Relaxed point defects in SrAl4O7 (C2/c)

Each is one defect in a periodic cell, named by the atoms that it adds and removes. Nearby atoms may have rearranged, and its site needn't be the most stable one. Unless it was free, the lattice is the bulk crystal's, which may come from another functional.

Ni in place of one Al atom (Al31NiO56Sr8, charge -1, atomic moments summing to 1.9 μB), loosely relaxed in r2SCAN:
96
Lattice="-1.5625 9.0297 5.3248 -1.5625 -9.0297 5.3248 11.4963 0 5.3642" pbc="T T T"
Sr -0.121 1.717 1.246
Al 1.913 -0.882 1.508
O 0.909 -0.412 2.847
O 0.936 2.28 3.364
Sr -0.962 -1.729 3.901
Al 3.93 -0.584 3.857
Al 0.244 -5.009 4.048
Al 7.039 -0.545 4.045
O 5.477 0.219 3.951
Ni 0.186 3.882 3.965
Al 1.179 0.77 4.127
O 3.575 -2.186 4.381
O 2.844 0.516 4.754
O 10.211 -0.399 5.048
O 3.253 -4.804 5.133
O 3.267 4.24 5.165
O 0.147 0.311 5.465
O 7.482 -0.389 5.784
O 0.571 -5.068 5.892
O 0.522 3.707 5.997
O -0.163 -2.336 6.177
O -0.062 6.608 6.19
O 6.329 2.224 6.283
Al 9.137 -0.743 6.388
Al 2.251 -5.33 6.466
Al 3.153 0.517 6.537
Al 2.228 3.649 6.453
Al -0.618 4.985 6.494
O 4.723 -0.239 6.632
Sr -1.664 1.762 6.579
Sr 4.343 -2.813 6.726
Al 6.276 0.553 6.71
Sr 4.341 6.196 6.744
Al -0.5 -3.927 6.798
Al 0.341 -0.804 6.807
Al 6.516 -5.266 6.985
Al 6.59 3.782 7.004
O 2.769 -6.884 7.061
O 9.372 -2.306 7.098
O 2.818 2.12 7.065
O 2.037 -0.609 7.399
O 2.041 8.43 7.394
O 8.15 -4.901 7.623
O 9.43 0.388 7.709
O 8.232 4.192 7.654
O 2.495 -4.237 7.824
O 2.51 4.75 7.808
O -0.643 -0.242 8.132
O 5.454 -4.891 8.33
O 5.492 4.132 8.322
O -0.186 -3.714 8.548
O 6.707 0.424 8.457
O -0.226 5.127 8.501
O 5.52 -2.203 8.934
O -0.963 2.379 8.941
O 5.494 6.814 8.949
Al 1.47 -3.681 9.145
Al 8.371 0.782 9.051
Al 1.45 5.31 9.08
Sr -2.429 -1.741 9.227
Al 2.352 -0.551 9.198
Al 8.615 -5.071 9.342
O 3.911 0.229 9.266
Sr 3.537 -6.23 9.412
Al 5.48 -0.53 9.358
Sr 3.571 2.812 9.382
Al 8.661 4.046 9.404
O 10.147 -4.277 9.54
Al -0.452 0.831 9.507
Al 5.768 -3.762 9.648
O 8.699 2.348 9.726
Al 5.748 5.254 9.656
O 8.584 -6.733 9.779
O 2.037 -2.146 9.759
O 10.111 4.932 9.854
O 1.247 0.588 10.057
O 7.414 -4.132 10.279
O 7.367 4.881 10.307
O 8.644 -0.34 10.379
O -1.432 0.252 10.828
O 4.721 -4.125 11.003
O 4.663 4.886 10.982
O 5.912 -0.383 11.103
O 4.695 2.206 11.604
Al 7.574 -0.704 11.716
O 3.123 -0.232 11.932
Al 1.564 0.544 11.852
Al 7.865 -3.938 12
Al 4.684 0.535 12.027
Al 7.814 5.046 12.032
O 9.411 -4.708 12.272
O 9.331 4.233 12.282
O 7.857 -2.269 12.407
O 7.857 0.42 13.036
O 5.131 0.382 13.767
Al 6.786 0.736 14.384

Ni in place of one Al atom (Al31NiO56Sr8, charge +1, atomic moments summing to 3.7 μB), loosely relaxed in r2SCAN:
96
Lattice="-1.5625 9.0297 5.3248 -1.5625 -9.0297 5.3248 11.4963 0 5.3642" pbc="T T T"
Sr -0.352 1.682 1.275
Al 1.796 -0.786 1.547
O 3.46 -0.517 2.137
O 0.747 -0.33 2.874
O 0.656 2.304 3.541
Al 3.834 -0.554 3.909
Sr -1.143 -1.707 3.972
O 5.384 0.228 3.994
Ni 0.345 3.958 4.036
Al 0.379 -5.058 4.121
Al 6.944 -0.536 4.087
Al 1.028 0.725 4.239
O 3.586 -2.177 4.426
O 2.685 0.491 4.812
O 3.405 -4.857 5.105
O 10.062 -0.317 5.122
O 3.454 4.179 5.118
O -0.041 0.326 5.544
O 7.344 -0.468 5.846
O 0.706 -5.036 5.892
O 0.72 3.94 5.918
O -0.204 -2.336 6.222
O -0.162 6.689 6.216
O 6.33 2.176 6.256
Al 9.002 -0.755 6.444
Al 2.424 3.705 6.442
Al 2.4 -5.308 6.456
Al 3.053 0.525 6.589
Sr 4.531 -2.807 6.69
O 4.613 -0.241 6.656
Sr -1.904 1.685 6.65
Sr 4.532 6.229 6.689
O -1.993 -4.713 6.821
Al -0.414 -3.951 6.77
Al 6.168 0.535 6.752
Al -0.37 5.074 6.761
Al 6.674 -5.299 6.912
Al 0.215 -0.789 6.885
Al 6.664 3.735 6.916
O 2.79 -6.863 7.099
O 9.362 -2.314 7.104
O 2.822 2.153 7.091
O 8.358 -4.99 7.483
O 1.888 -0.525 7.465
O 8.348 4.033 7.515
O 2.659 -4.18 7.775
O 9.281 0.355 7.782
O 2.641 4.841 7.767
O -0.818 -0.309 8.207
O 5.655 -4.879 8.266
O 5.629 4.16 8.257
O -0.021 -3.913 8.53
O 6.561 0.462 8.513
O -0.073 5.044 8.534
O 5.555 -2.189 8.915
O -0.971 2.359 8.891
O 5.516 6.852 8.915
Al 1.664 -3.716 9.13
Al 8.217 0.748 9.112
Al 1.622 5.301 9.105
Al 8.728 -5.06 9.238
Al 2.261 -0.539 9.24
Sr 3.764 -6.233 9.343
Sr -2.68 -1.628 9.305
O 3.826 0.22 9.307
Al 8.614 3.931 9.272
O 10.302 -4.314 9.355
Al 5.386 -0.55 9.411
Sr 3.733 2.793 9.352
Al -0.552 0.808 9.54
O 10.219 4.725 9.496
Al 5.907 -3.742 9.581
Al 5.851 5.296 9.577
O 8.576 -6.689 9.761
O 2.046 -2.161 9.771
O 8.559 2.309 9.791
O 1.116 0.526 10.122
O 7.589 -4.038 10.171
O 7.525 5.003 10.163
O 8.494 -0.363 10.447
O 4.871 -4.164 10.922
O -1.593 0.331 10.863
O 4.828 4.856 10.918
O 5.776 -0.484 11.176
O 4.773 2.174 11.572
Al 7.436 -0.785 11.776
Al 7.935 -3.965 11.926
Al 1.477 0.546 11.899
O 9.525 4.356 11.922
Al 7.92 5.091 11.909
O 3.039 -0.219 11.974
Al 4.604 0.535 12.071
O 7.798 -2.339 12.465
O 7.713 0.339 13.105
O 4.994 0.47 13.834
Al 6.65 0.782 14.423

Ni in place of one Al atom (Al31NiO56Sr8, charge -3), loosely relaxed in r2SCAN:
96
Lattice="-1.5625 9.0297 5.3248 -1.5625 -9.0297 5.3248 11.4963 0 5.3642" pbc="T T T"
Sr -0.156 1.795 1.333
Al 1.924 -0.898 1.511
O 3.618 -0.61 2.098
O 0.941 -0.51 2.886
O 0.519 2.116 3.601
Ni 0.948 3.866 3.559
Al 3.938 -0.585 3.894
Sr -1.029 -1.744 3.954
O 5.484 0.214 3.979
Al 0.29 -5.045 4.072
Al 7.061 -0.535 4.058
Al 1.13 0.663 4.189
O 3.604 -2.186 4.434
O 2.825 0.502 4.783
O 10.213 -0.392 5.038
O 3.273 -4.808 5.224
O 3.318 4.31 5.295
O 0.155 0.122 5.518
O 6.244 -4.127 5.698
O 0.589 -5.091 5.83
O 7.483 -0.386 5.798
O -0.144 -2.474 6.141
O 0.018 6.568 6.187
O 6.161 2.185 6.268
O 0.586 3.618 6.253
Al 9.156 -0.744 6.384
Sr -1.455 1.843 6.407
Al 2.212 -5.323 6.53
Al 2.288 3.626 6.538
O 4.702 -0.312 6.638
Al 3.146 0.479 6.575
Al 6.234 0.521 6.7
Al -0.386 4.971 6.727
Sr 4.347 -2.85 6.809
Sr 4.344 6.203 6.776
Al -0.537 -4.043 6.887
Al 0.329 -0.972 6.867
Al 6.471 3.744 6.975
O 2.745 -6.888 7.092
Al 6.577 -5.22 7.061
O 9.402 -2.296 7.107
O 2.91 2.092 7.116
O 2.034 -0.658 7.433
O 8.079 4.033 7.564
O 8.177 -4.876 7.73
O 9.405 0.404 7.698
O 2.472 -4.212 7.87
O 2.566 4.729 7.914
O -0.637 -0.295 8.151
O 5.427 -4.843 8.34
O 5.439 4.145 8.348
O 6.677 0.427 8.444
O -0.237 -3.325 8.608
O -0.161 5.115 8.562
O 9.973 4.961 8.78
O -0.928 2.364 8.887
O 5.473 -2.184 8.989
Al 8.346 0.808 9.033
O 5.516 6.82 8.973
O 10.249 -4.291 9.064
Al 1.402 -3.685 9.203
Sr -2.419 -1.836 9.187
Al 2.352 -0.569 9.228
Al 1.514 5.295 9.173
O 3.896 0.248 9.276
Al 8.626 4.039 9.342
Sr 3.504 -6.171 9.424
Al 5.465 -0.509 9.382
Al -0.474 0.808 9.495
Sr 3.601 2.815 9.454
Al 8.695 -4.968 9.631
Al 5.751 -3.75 9.705
O 8.622 2.352 9.749
Al 5.777 5.254 9.692
O 8.613 -6.702 9.833
O 2.093 -2.159 9.811
O 1.233 0.571 10.075
O 8.635 -0.316 10.348
O 7.377 4.874 10.347
O 7.34 -4.061 10.361
O -1.418 0.27 10.866
O 4.605 -4.158 10.976
O 5.909 -0.303 11.107
O 9.392 -4.653 11.572
Al 7.584 -0.63 11.715
O 4.705 2.255 11.663
O 9.498 4.362 11.782
Al 1.555 0.551 11.868
O 3.136 -0.181 11.962
Al 4.701 0.584 12.071
Al 7.906 5.015 12.151
Al 7.883 -3.942 12.274
O 7.799 -2.195 12.357
O 7.87 0.514 13.014
O 5.152 0.411 13.8
Al 6.837 0.789 14.397

Ni in place of one Al atom (Al31NiO56Sr8, charge -2, atomic moments summing to 1 μB), loosely relaxed in r2SCAN:
96
Lattice="-1.5625 9.0297 5.3248 -1.5625 -9.0297 5.3248 11.4963 0 5.3642" pbc="T T T"
Sr -0.115 1.745 1.285
Al 1.941 -0.926 1.526
O 0.94 -0.5 2.882
O 1.02 2.203 3.387
Ni 0.202 3.823 3.632
Sr -1.017 -1.701 3.92
Al 3.968 -0.611 3.898
O 5.497 0.218 3.979
Al 0.289 -5.029 4.13
Al 7.069 -0.535 4.058
Al 1.209 0.703 4.152
O 3.644 -2.217 4.433
O 2.862 0.455 4.801
O 10.235 -0.356 5.055
O 3.263 -4.832 5.208
O 3.177 4.259 5.193
O 0.152 0.27 5.473
O 6.251 -4.137 5.694
O 7.503 -0.377 5.796
O 0.563 -5.068 5.92
O -0.144 -2.363 6.131
O 0.027 6.537 6.198
O 6.214 2.188 6.291
O 0.524 3.552 6.298
Al 9.163 -0.724 6.391
Al 2.233 -5.345 6.525
Sr -1.559 1.835 6.514
Al 2.243 3.589 6.518
Al 3.186 0.475 6.581
O 4.736 -0.322 6.659
Al 6.262 0.521 6.715
Al -0.554 -3.929 6.809
Sr 4.369 -2.858 6.805
Al 0.338 -0.843 6.816
Al -0.407 4.946 6.75
Sr 4.33 6.188 6.773
Al 6.495 3.754 6.991
O 2.738 -6.903 7.104
Al 6.579 -5.232 7.055
O 9.41 -2.276 7.103
O 2.94 2.094 7.098
O 2.031 -0.625 7.426
O 2.07 8.394 7.428
O 8.1 4.095 7.605
O 8.184 -4.861 7.719
O 9.433 0.414 7.717
O 2.432 -4.253 7.879
O 2.543 4.716 7.871
O -0.642 -0.259 8.14
O 5.427 -4.861 8.337
O 5.441 4.15 8.343
O -0.245 -3.546 8.522
O 6.696 0.415 8.461
O -0.167 5.107 8.585
O 10.068 4.925 8.846
O 5.459 -2.2 8.991
O -0.959 2.37 8.979
O 5.503 6.824 8.961
O 10.26 -4.271 9.096
Al 8.358 0.803 9.054
Al 1.387 -3.656 9.179
Sr -2.436 -1.784 9.228
Al 2.345 -0.556 9.222
Al 1.524 5.281 9.16
O 3.899 0.235 9.274
Al 5.47 -0.525 9.381
Sr 3.63 2.802 9.434
Al 8.649 4.05 9.386
Sr 3.495 -6.199 9.455
Al -0.46 0.805 9.519
Al 8.692 -4.956 9.587
Al 5.741 -3.764 9.7
Al 5.769 5.262 9.681
O 8.629 -6.685 9.824
O 2.02 -2.142 9.799
O 8.65 2.354 9.755
O 1.24 0.579 10.086
O 7.382 4.914 10.328
O 7.339 -4.066 10.362
O 8.64 -0.326 10.37
O -1.415 0.215 10.857
O 4.594 -4.175 10.973
O 5.914 -0.334 11.114
O 9.407 -4.627 11.586
Al 7.583 -0.658 11.727
O 4.724 2.241 11.656
O 9.468 4.369 11.756
Al 1.564 0.538 11.882
O 3.141 -0.2 11.958
Al 4.705 0.57 12.065
Al 7.888 5.046 12.119
Al 7.877 -3.943 12.226
O 7.823 -2.211 12.42
O 7.871 0.493 13.027
O 5.159 0.407 13.797
Al 6.827 0.804 14.397

Ni in place of one Al atom (Al31NiO56Sr8, atomic moments summing to 2.8 μB), loosely relaxed in r2SCAN:
96
Lattice="-1.5625 9.0297 5.3248 -1.5625 -9.0297 5.3248 11.4963 0 5.3642" pbc="T T T"
Sr -0.347 1.695 1.291
Al 1.775 -0.809 1.56
O 3.449 -0.518 2.138
O 0.744 -0.356 2.896
O 0.664 2.298 3.498
Al 3.822 -0.556 3.908
Sr -1.146 -1.708 3.962
O 5.378 0.219 3.997
Ni 0.358 3.988 3.995
Al 0.363 -5.047 4.069
Al 6.941 -0.541 4.089
Al 1.011 0.755 4.23
O 3.602 -2.185 4.417
O 2.676 0.486 4.811
O 3.444 -4.852 5.098
O 10.045 -0.341 5.108
O 3.446 4.183 5.101
O -0.041 0.345 5.554
O 7.334 -0.473 5.85
O 0.743 -5.017 5.851
O 0.718 3.931 5.906
O -0.202 -2.322 6.196
O -0.181 6.671 6.228
O 6.332 2.18 6.259
Al 2.414 -5.303 6.434
Al 8.998 -0.772 6.44
Al 2.407 3.707 6.427
Al 3.046 0.527 6.583
Sr -1.9 1.723 6.639
Al -0.413 -3.953 6.711
Sr 4.545 -2.807 6.683
O 4.608 -0.237 6.664
Al -0.424 5.032 6.715
Sr 4.532 6.218 6.693
O -1.982 -4.725 6.779
Al 6.164 0.539 6.753
Al 6.672 -5.292 6.929
Al 0.207 -0.786 6.88
Al 6.676 3.739 6.925
O 2.802 -6.861 7.085
O 9.345 -2.331 7.102
O 2.839 2.16 7.082
O 8.337 -4.982 7.526
O 1.883 -0.519 7.465
O 8.346 4.045 7.521
O 2.692 -4.19 7.768
O 9.269 0.349 7.769
O 2.671 4.829 7.763
O -0.822 -0.324 8.212
O 5.636 -4.869 8.27
O 5.634 4.164 8.262
O 0.006 -3.902 8.469
O 6.555 0.479 8.516
O -0.048 5.03 8.511
O 5.555 -2.183 8.922
O -0.986 2.343 8.908
O 5.538 6.845 8.925
Al 1.664 -3.716 9.101
Al 8.222 0.771 9.104
Al 1.627 5.294 9.086
Al 2.259 -0.541 9.238
Sr 3.756 -6.231 9.345
Al 8.728 -5.055 9.279
Sr -2.687 -1.687 9.305
O 3.82 0.227 9.313
Sr 3.754 2.802 9.345
Al 8.701 3.972 9.28
Al 5.381 -0.541 9.411
O 10.284 -4.291 9.458
Al -0.574 0.791 9.549
O 10.226 4.802 9.499
Al 5.899 -3.74 9.592
Al 5.881 5.288 9.591
O 8.559 -6.694 9.774
O 2.072 -2.169 9.762
O 8.588 2.329 9.764
O 1.102 0.507 10.124
O 7.567 -4.042 10.193
O 7.541 4.977 10.191
O 8.485 -0.347 10.435
O 4.853 -4.165 10.926
O -1.602 0.316 10.88
O 4.84 4.859 10.926
O 5.768 -0.474 11.176
O 4.762 2.181 11.584
Al 7.437 -0.767 11.769
Al 7.952 -3.964 11.948
Al 1.468 0.54 11.897
Al 7.942 5.056 11.943
O 3.032 -0.222 11.981
Al 4.595 0.539 12.075
O 9.492 4.288 12.118
O 7.79 -2.324 12.44
O 7.701 0.36 13.093
O 4.985 0.473 13.837
Al 6.651 0.778 14.425

Cr in place of one Al atom (Al31CrO56Sr8, charge +1, atomic moments summing to 1.8 μB), loosely relaxed in r2SCAN:
96
Lattice="-1.5625 9.0297 5.3248 -1.5625 -9.0297 5.3248 11.4963 0 5.3642" pbc="T T T"
Al 1.731 -0.779 1.56
O 3.392 -0.481 2.146
O 0.675 -0.287 2.876
O 0.519 2.342 3.552
Cr 0.318 4.05 3.794
Al 3.778 -0.543 3.912
Al 0.417 -5.068 4.043
O 5.335 0.222 4.007
Al 6.893 -0.54 4.109
Al 0.947 0.763 4.25
O -1.167 -4.32 4.269
O 3.588 -2.183 4.402
O 2.607 0.491 4.806
O 3.517 -4.865 5.044
O 3.513 4.156 5.038
O 9.969 -0.311 5.151
O -0.114 0.359 5.56
O 0.761 4.059 5.695
O 0.828 -5.023 5.815
O 7.263 -0.505 5.882
O -0.22 -2.308 6.186
O -0.247 6.705 6.227
O 6.335 2.174 6.265
Al 2.429 3.745 6.345
Al 2.5 -5.296 6.397
Al 8.925 -0.785 6.473
Al -0.376 -3.968 6.575
Al 2.99 0.552 6.578
Sr 11.067 1.626 6.648
Sr 4.614 -2.777 6.655
O 4.55 -0.21 6.668
Al -0.394 5.048 6.681
Sr 4.582 6.24 6.667
Al 6.114 0.544 6.776
O -1.977 4.301 6.768
Al 6.728 -5.305 6.933
Al 0.158 -0.77 6.891
Al 6.701 3.729 6.918
O -1.922 -4.738 7.012
O 2.767 2.194 7.045
O 2.845 -6.848 7.076
O 9.327 -2.337 7.129
O 8.412 -5.006 7.532
O 1.824 -0.477 7.474
O 8.388 3.999 7.517
O 2.763 -4.161 7.716
O 2.676 4.876 7.674
O 9.203 0.33 7.808
O -0.888 -0.344 8.221
O 5.73 -4.873 8.295
O 5.688 4.169 8.271
O 0.065 -3.966 8.407
O 6.494 0.501 8.544
O 0.002 4.986 8.458
O 5.597 -2.179 8.932
O -1.003 2.323 8.878
O 5.536 6.857 8.926
Al 1.673 5.292 9.046
Al 1.747 -3.726 9.06
Al 8.157 0.767 9.139
Al 2.225 -0.535 9.238
Sr 3.84 -6.248 9.317
Al 8.768 -5.061 9.285
Sr 10.296 -1.679 9.34
O 3.79 0.219 9.329
Sr 3.798 2.784 9.311
Al 8.662 3.947 9.278
Al 5.349 -0.551 9.442
Al -0.608 0.779 9.549
O 10.236 4.755 9.509
Al 5.965 -3.73 9.605
Al 5.904 5.307 9.59
O 2.065 -2.175 9.737
O 8.557 -6.689 9.792
O 8.541 2.326 9.797
O 1.055 0.485 10.138
O 7.648 -4.029 10.227
O 7.584 5.024 10.179
O 8.426 -0.349 10.47
O 4.919 -4.159 10.934
O -1.666 0.334 10.871
O 4.906 4.859 10.943
O 5.72 -0.514 11.213
O 4.797 2.174 11.585
Al 7.387 -0.8 11.802
Al 1.444 0.541 11.905
Al 7.968 5.07 11.932
Al 7.987 -3.979 11.986
O 3.004 -0.223 11.993
Sr 9.498 1.697 12.041
Al 4.564 0.542 12.093
O 7.799 -2.347 12.48
O 7.635 0.324 13.136
O 4.922 0.508 13.869
Al 6.584 0.792 14.451
Sr 8.717 -1.615 14.712

Cr in place of one Al atom (Al31CrO56Sr8, charge -1, atomic moments summing to 3.4 μB), loosely relaxed in r2SCAN:
96
Lattice="-1.5625 9.0297 5.3248 -1.5625 -9.0297 5.3248 11.4963 0 5.3642" pbc="T T T"
Sr -0.111 1.695 1.247
Al 1.91 -0.879 1.505
O 0.887 -0.4 2.829
O 1.067 2.291 3.32
Sr -0.997 -1.702 3.896
Al 3.936 -0.599 3.854
Cr 0.069 3.836 3.904
O 5.47 0.222 3.96
Al 0.249 -5.005 4.057
Al 7.03 -0.543 4.051
Al 1.192 0.777 4.11
O 3.599 -2.208 4.369
O 2.837 0.478 4.751
O 3.272 -4.827 5.11
O 10.199 -0.39 5.071
O 3.267 4.235 5.137
O 0.143 0.346 5.448
O 7.464 -0.391 5.793
O 0.599 -5.033 5.89
O 0.494 3.713 5.935
O -0.196 -2.302 6.122
O -0.063 6.609 6.197
O 6.317 2.22 6.292
Al 9.115 -0.731 6.403
Al 2.212 3.645 6.408
Al 2.275 -5.331 6.456
Al 3.134 0.507 6.527
Al -0.609 4.993 6.538
O 4.704 -0.247 6.634
Sr -1.688 1.767 6.575
Sr 4.371 -2.814 6.73
Al 6.254 0.549 6.717
Sr 4.354 6.183 6.737
Al -0.469 -3.887 6.79
Al 0.324 -0.787 6.785
O 2.777 -6.89 7.046
Al 6.531 -5.277 6.989
O -2.05 -4.712 7.048
O 2.79 2.114 7.035
Al 6.594 3.776 7.007
O 9.35 -2.295 7.11
O 2.017 -0.611 7.396
O 2.034 8.43 7.394
O 8.166 -4.906 7.628
O 9.407 0.404 7.727
O 8.238 4.174 7.659
O 2.555 -4.249 7.814
O 2.495 4.742 7.768
O -0.661 -0.224 8.11
O 5.495 4.138 8.325
O 5.493 -4.911 8.352
O -0.108 -3.609 8.496
O 6.683 0.418 8.462
O -0.213 5.112 8.488
O 5.553 -2.216 8.942
O -0.967 2.382 8.948
O 5.482 6.817 8.952
Al 1.516 -3.668 9.119
Al 8.335 0.79 9.066
Al 1.467 5.294 9.066
Sr -2.432 -1.727 9.232
Al 2.358 -0.559 9.188
Al 8.625 -5.079 9.345
O 3.911 0.227 9.265
Sr 3.548 -6.227 9.402
Al 5.475 -0.545 9.37
Sr 3.583 2.799 9.356
Al 8.628 4.045 9.417
Al -0.454 0.83 9.496
O 10.15 -4.284 9.593
Al 5.798 -3.773 9.664
Al 5.737 5.26 9.661
O 8.597 -6.738 9.791
O 2.127 -2.16 9.758
O 8.594 2.353 9.77
O 10.051 4.981 9.857
O 1.239 0.56 10.052
O 7.446 -4.147 10.312
O 7.351 4.898 10.316
O 8.627 -0.338 10.386
O -1.434 0.246 10.817
O 4.738 -4.127 11.01
O 4.662 4.878 10.991
O 5.899 -0.403 11.118
O 4.707 2.201 11.597
Al 7.565 -0.715 11.725
Al 1.56 0.536 11.846
O 3.12 -0.232 11.945
Al 7.89 -3.954 12.035
Al 4.681 0.534 12.036
Al 7.812 5.061 12.032
O 9.33 4.253 12.308
O 7.868 -2.278 12.413
O 7.843 0.409 13.047
O 5.122 0.39 13.78
Al 6.778 0.733 14.396

Cr in place of one Al atom (Al31CrO56Sr8, atomic moments summing to 2.7 μB), loosely relaxed in r2SCAN:
96
Lattice="-1.5625 9.0297 5.3248 -1.5625 -9.0297 5.3248 11.4963 0 5.3642" pbc="T T T"
Sr -0.288 1.658 1.296
Al 1.793 -0.819 1.543
O 3.468 -0.538 2.116
O 0.755 -0.357 2.869
O 0.823 2.312 3.422
Cr 0.213 4.031 3.829
Al 3.838 -0.575 3.887
Sr -1.119 -1.681 3.954
O 5.383 0.217 3.997
Al 0.346 -5.044 4.058
Al 6.942 -0.543 4.091
Al 1.053 0.781 4.184
O 3.607 -2.204 4.392
O 2.699 0.459 4.791
O 3.413 -4.868 5.06
O 10.052 -0.342 5.115
O 3.446 4.176 5.092
O -0.008 0.363 5.516
O 0.742 -5.024 5.839
O 0.647 3.947 5.779
O 7.341 -0.458 5.852
O -0.209 -2.312 6.181
O -0.188 6.673 6.212
O 6.319 2.199 6.267
Al 2.415 -5.318 6.42
Al 9.001 -0.76 6.449
Al 2.335 3.7 6.358
Al 3.044 0.528 6.556
Sr -1.882 1.725 6.637
Al -0.394 -3.946 6.695
Sr 4.522 -2.79 6.689
O 4.613 -0.221 6.675
Al -0.469 5.033 6.671
Sr 4.479 6.205 6.696
Al 0.222 -0.771 6.848
Al 6.169 0.553 6.755
Al 6.642 3.757 6.945
Al 6.641 -5.293 6.953
O -1.98 -4.708 7.025
O 2.76 2.155 7.041
O 2.821 -6.875 7.06
O 9.335 -2.317 7.128
O 1.898 -0.535 7.444
O 8.305 -4.965 7.567
O 8.305 4.084 7.563
O 2.594 4.817 7.702
O 2.723 -4.209 7.752
O 9.286 0.366 7.773
O -0.807 -0.298 8.177
O 5.637 -4.886 8.321
O 5.588 4.158 8.283
O 0.055 -3.926 8.435
O 6.57 0.486 8.517
O -0.086 5.038 8.481
O 5.588 -2.185 8.932
O -0.985 2.347 8.901
O 5.497 6.839 8.936
Al 1.684 -3.736 9.081
Al 8.235 0.792 9.106
Al 1.595 5.285 9.055
Al 2.275 -0.556 9.216
Sr 3.737 -6.245 9.342
Al 8.703 -5.062 9.308
Sr -2.685 -1.641 9.31
O 3.831 0.22 9.312
Sr 3.7 2.788 9.323
Al 8.626 4.015 9.324
Al 5.398 -0.539 9.411
Al -0.551 0.797 9.528
O 10.255 -4.307 9.587
Al 5.898 -3.74 9.628
O 10.102 4.907 9.599
Al 5.81 5.284 9.617
O 2.091 -2.183 9.736
O 8.564 -6.701 9.809
O 8.605 2.353 9.766
O 1.122 0.499 10.101
O 7.448 4.962 10.246
O 7.565 -4.064 10.261
O 8.507 -0.318 10.444
O -1.575 0.303 10.856
O 4.834 -4.14 10.954
O 4.778 4.86 10.958
O 5.787 -0.458 11.173
O 4.743 2.185 11.589
Al 7.451 -0.746 11.772
Al 1.484 0.528 11.877
Al 7.942 -3.953 12.012
O 3.043 -0.237 11.979
Al 7.901 5.068 11.973
Al 4.599 0.537 12.073
O 9.444 4.29 12.19
O 7.815 -2.299 12.448
O 7.708 0.379 13.101
O 4.992 0.465 13.838
Al 6.651 0.781 14.436

Cr in place of one Al atom (Al31CrO56Sr8, charge +3), loosely relaxed in r2SCAN:
96
Lattice="-1.5625 9.0297 5.3248 -1.5625 -9.0297 5.3248 11.4963 0 5.3642" pbc="T T T"
Al 1.788 -0.77 1.568
O 3.329 -0.435 2.335
O 0.655 -0.3 3.057
O 5.395 0.225 3.738
O 0.544 2.277 3.74
O -1.144 -4.322 4.013
O -1.127 4.745 3.977
Al 0.431 -5.056 4.108
Al 6.935 -0.555 4.069
Al 3.878 -0.52 4.14
Al 0.442 4.093 4.141
Cr 0.91 0.761 4.306
O 3.547 -2.154 4.512
O 2.471 0.62 4.734
O 3.553 -4.827 5.132
O 9.89 -0.288 5.114
O 3.538 4.117 5.121
O -0.035 0.331 5.594
O 7.221 -0.537 5.841
O 0.84 -4.964 5.857
O 0.832 4.057 5.869
O 6.399 2.175 6.192
O -0.25 -2.303 6.277
O 4.487 -0.135 6.304
O -0.244 6.723 6.314
Al 2.501 -5.274 6.456
Al 8.899 -0.804 6.455
Al 2.505 3.727 6.476
Sr 10.905 1.769 6.581
O -1.908 4.31 6.646
O -1.9 -4.754 6.686
Al -0.343 -3.978 6.742
Sr 4.668 -2.88 6.653
Al 6.11 0.566 6.685
Sr 4.673 6.145 6.671
Al -0.355 5.062 6.792
Al 6.804 -5.317 6.855
Al 6.801 3.725 6.854
O 9.306 -2.359 7.094
Al 0.148 -0.865 7.127
O 2.845 -6.817 7.153
O 2.835 2.168 7.167
Al 3.154 0.492 7.269
O 8.494 -5.083 7.413
O 8.482 3.963 7.434
O 1.753 -0.483 7.7
O 2.787 -4.154 7.787
O 9.207 0.296 7.799
O 2.75 4.868 7.799
O 5.804 -4.824 8.195
O 5.774 4.196 8.189
O -0.997 -0.324 8.296
O 0.078 -4.086 8.504
O 6.464 0.531 8.457
O 0.033 4.991 8.536
O 5.614 -2.15 8.852
O -1.041 2.33 8.938
O 5.607 6.864 8.867
O 3.787 0.202 9.014
Al 1.748 -3.763 9.129
Al 8.146 0.814 9.093
Al 1.689 5.316 9.126
Al 8.788 -5.061 9.192
Al 8.812 3.971 9.21
Sr 3.933 -6.157 9.293
Sr 9.997 -1.879 9.445
Al 5.383 -0.544 9.385
Sr 3.875 2.958 9.364
Al 6.027 -3.698 9.523
Al 6.024 5.317 9.521
Al 2.231 -0.535 9.623
Al -0.7 0.793 9.644
O 8.482 -6.669 9.721
O 8.615 2.346 9.749
O 2.061 -2.226 9.851
O 7.72 -3.932 10.097
O 7.702 5.064 10.089
O 0.91 0.445 10.309
O 8.366 -0.293 10.445
O 5.003 -4.175 10.853
O 4.997 4.84 10.852
O -1.765 0.397 11.005
O 5.667 -0.517 11.142
O 4.804 2.169 11.52
O 2.975 -0.194 11.616
Al 7.34 -0.798 11.77
Al 8.038 -3.968 11.888
Al 8.03 5.065 11.861
Al 4.537 0.554 12.028
Al 1.419 0.551 12.086
Sr 9.286 1.802 12.153
O 7.782 -2.345 12.403
O 7.56 0.312 13.104
O 4.872 0.523 13.785
Al 6.524 0.802 14.408
Sr 8.588 -1.711 14.719
